Relaxed structures from a DFT study of the aqueous equilibrium [Cu(C2O4)(H2O)]⁻ + C2O4²⁻ ⇌ [Cu(C2O4)2]³⁻ + H2O; ligand, in any protonation state: oxalate

They can include metastable forms and fragments. Learned potentials proposed many of the starting structures.

A dissolved species (4 C, 1 Cu and 8 O atoms, charge -3, singlet), relaxed in B3LYP-D4 in a continuum of water:
13
pbc="F F F"
Cu 0.533 0.122 0.129
O 0.697 2.097 -0.227
C -0.205 2.869 0.232
O -0.234 4.105 0.072
C -1.358 2.186 1.062
O -1.283 0.932 1.196
O -2.256 2.925 1.524
O -0.227 -1.28 -1.483
C 0.213 -2.45 -1.296
O -0.029 -3.452 -2.005
C 1.153 -2.65 -0.045
O 1.39 -1.616 0.657
O 1.606 -3.788 0.185

A dissolved species (4 C, 1 Cu and 8 O atoms, charge -3, singlet), relaxed in B3LYP-D4 in a continuum of water:
13
pbc="F F F"
Cu 0.08 -0.082 -0.262
O -0.408 1.917 -0.783
C -1.618 2.089 -1.121
O -2.132 3.175 -1.463
C -2.533 0.805 -1.102
O -1.969 -0.278 -0.761
O -3.735 0.93 -1.418
O 1.731 -1.252 -0.568
C 2.355 -1.653 0.463
O 3.383 -2.361 0.45
C 1.765 -1.209 1.856
O 0.725 -0.49 1.819
O 2.356 -1.592 2.89

A dissolved species (4 C, 1 Cu and 8 O atoms, charge -3, singlet), relaxed in B3LYP-D4 in a continuum of water:
13
pbc="F F F"
Cu 0.155 0.164 0.703
O 0.132 2.345 -3.683
C 0.976 2.444 -2.754
O 1.803 3.376 -2.579
C 1.009 1.292 -1.731
O 0.301 1.48 -0.68
O 1.696 0.283 -1.976
O -1.618 -1.283 0.587
C -1.607 -2.03 1.605
O -2.426 -2.936 1.87
C -0.437 -1.786 2.635
O 0.392 -0.857 2.349
O -0.377 -2.493 3.654

A dissolved species (4 C, 1 Cu and 8 O atoms, charge -3, singlet), relaxed in B3LYP-D4 in a continuum of water:
13
pbc="F F F"
Cu 0.072 0.365 -0.738
O -1.213 -4.078 0.753
C -1.897 -3.278 0.064
O -2.878 -3.56 -0.672
C -1.499 -1.791 0.139
O -0.618 -1.421 -0.714
O -2.039 -1.061 0.992
O 1.626 0.919 0.85
C 2.011 2.105 0.654
O 2.845 2.738 1.336
C 1.366 2.851 -0.578
O 0.512 2.192 -1.263
O 1.711 4.019 -0.822

A dissolved species (4 C, 1 Cu and 8 O atoms, charge -3, singlet), relaxed in B3LYP-D4 in a continuum of water:
13
pbc="F F F"
Cu -0.389 0.194 -0.465
O 0.684 -1.809 -0.347
C 1.531 -1.907 -1.279
O 2.298 -2.875 -1.482
C 1.619 -0.686 -2.273
O 0.818 0.281 -2.06
O 2.451 -0.728 -3.2
O -0.832 2.115 3.247
C -0.816 1.526 2.144
O 0.202 1.31 1.428
C -2.19 0.995 1.581
O -2.157 0.425 0.443
O -3.219 1.159 2.264

A dissolved species (4 C, 1 Cu and 8 O atoms, charge -3, singlet), relaxed in B3LYP-D4 in a continuum of water:
13
pbc="F F F"
Cu 0.346 0.609 -0.063
O -0.459 -1.868 -4.213
C -0.989 -2.024 -3.082
O -2.086 -2.589 -2.832
C -0.204 -1.478 -1.874
O -0.492 -0.275 -1.54
O 0.635 -2.209 -1.314
O -0.799 0.66 1.914
C -0.147 1.343 2.753
O -0.481 1.585 3.933
C 1.222 1.941 2.248
O 1.544 1.69 1.037
O 1.91 2.615 3.033

A dissolved species (4 C, 1 Cu and 8 O atoms, charge -3, singlet), relaxed in B3LYP-D4 in a continuum of water:
13
pbc="F F F"
Cu -1.163 -0.126 -0.177
O -1.426 -1.334 1.283
C -0.603 -1.543 2.244
O -0.785 -2.39 3.137
C 0.681 -0.675 2.296
O 0.516 0.567 2.419
O 1.776 -1.288 2.226
O -1.488 1.13 -1.628
C -0.523 1.462 -2.398
O -0.626 2.251 -3.351
C 0.881 0.809 -2.095
O 1.834 1.127 -2.838
O 0.925 0.01 -1.118

A dissolved species with 12 outer waters (4 C, 1 Cu, 24 H and 20 O atoms, charge -3, singlet), relaxed in B3LYP-D4 in a continuum of water:
49
pbc="F F F"
Cu 1.247 0.627 -1.358
O 0.562 2.245 -2.315
C -0.677 2.327 -2.574
O -1.218 3.272 -3.188
C -1.578 1.146 -2.068
O -0.962 0.158 -1.58
O -2.816 1.276 -2.178
O 2.603 -0.788 -1.036
C 2.816 -1.192 0.147
O 3.613 -2.098 0.466
C 2.003 -0.486 1.286
O 1.335 0.524 0.962
O 2.07 -0.989 2.441
O -1.947 -1.153 0.647
H -1.687 -0.508 1.345
H -1.566 -0.764 -0.174
O -1.013 0.801 2.409
H -0.73 0.376 3.25
H -0.172 0.829 1.896
O 2.291 4.296 -3.059
H 1.65 4.854 -3.546
H 1.729 3.543 -2.769
O -5.572 -2.378 -1.906
H -5.131 -1.64 -1.413
H -6.513 -2.283 -1.699
O 4.974 -3.315 -1.577
H 4.484 -2.872 -0.839
H 5.556 -3.952 -1.137
O 0.291 -0.491 4.512
H -0.062 -1.397 4.657
H 0.974 -0.614 3.812
O -0.572 -3.159 4.69
H 0.076 -3.43 3.992
H -0.263 -3.592 5.5
O 1.216 -3.636 2.658
H 1.974 -4.191 2.898
H 1.594 -2.735 2.543
O -4.333 -0.35 -0.554
H -3.841 0.227 -1.189
H -3.608 -0.709 0.008
O 0.001 5.473 -4.268
H -0.033 5.355 -5.229
H -0.436 4.666 -3.897
O -3.78 3.834 -4.028
H -2.896 3.561 -3.687
H -3.608 4.659 -4.507
O 4.308 -1.973 3.761
H 3.549 -1.645 3.228
H 4.096 -1.708 4.668

A dissolved species with 12 outer waters (4 C, 1 Cu, 24 H and 20 O atoms, charge -3, singlet), relaxed in B3LYP-D4 in a continuum of water:
49
pbc="F F F"
Cu -0.849 0.025 0.998
O 0.18 1.853 -3.482
C 0.82 1.83 -2.403
O 1.762 2.607 -2.07
C 0.435 0.76 -1.371
O -0.291 1.185 -0.415
O 0.855 -0.4 -1.535
O -2.037 -1.841 0.563
C -2.049 -2.584 1.583
O -2.511 -3.742 1.647
C -1.414 -1.963 2.881
O -1.053 -0.741 2.796
O -1.298 -2.671 3.895
O 0.885 3.719 -5.433
H 1.704 4.065 -5.023
H 0.585 3.055 -4.77
O -2.119 -2.222 -2.166
H -2.102 -2.088 -1.19
H -2.037 -1.329 -2.571
O -4.572 -3.225 -2.854
H -3.683 -2.876 -2.593
H -4.565 -4.15 -2.567
O 1.661 -1.954 0.662
H 2.086 -1.243 1.196
H 1.306 -1.473 -0.115
O 2.69 2.447 0.552
H 2.394 2.479 -0.389
H 3.551 2.89 0.558
O -2.808 -5.55 3.676
H -2.651 -4.836 3.01
H -2.401 -5.212 4.487
O 1.052 0.242 4.264
H 1.136 -0.505 4.896
H 0.252 -0.023 3.755
O 2.821 0.115 2.118
H 2.721 0.931 1.579
H 2.222 0.221 2.894
O 3.133 4.275 -3.782
H 3.114 5.144 -3.354
H 2.649 3.68 -3.159
O -2.05 0.222 -3.54
H -2.241 0.014 -4.467
H -1.242 0.79 -3.567
O 0.682 -2.131 5.746
H -0.071 -2.306 5.128
H 0.265 -1.97 6.606
O 0.911 5.148 -1.1
H 1.19 4.273 -1.438
H 0.981 5.062 -0.138
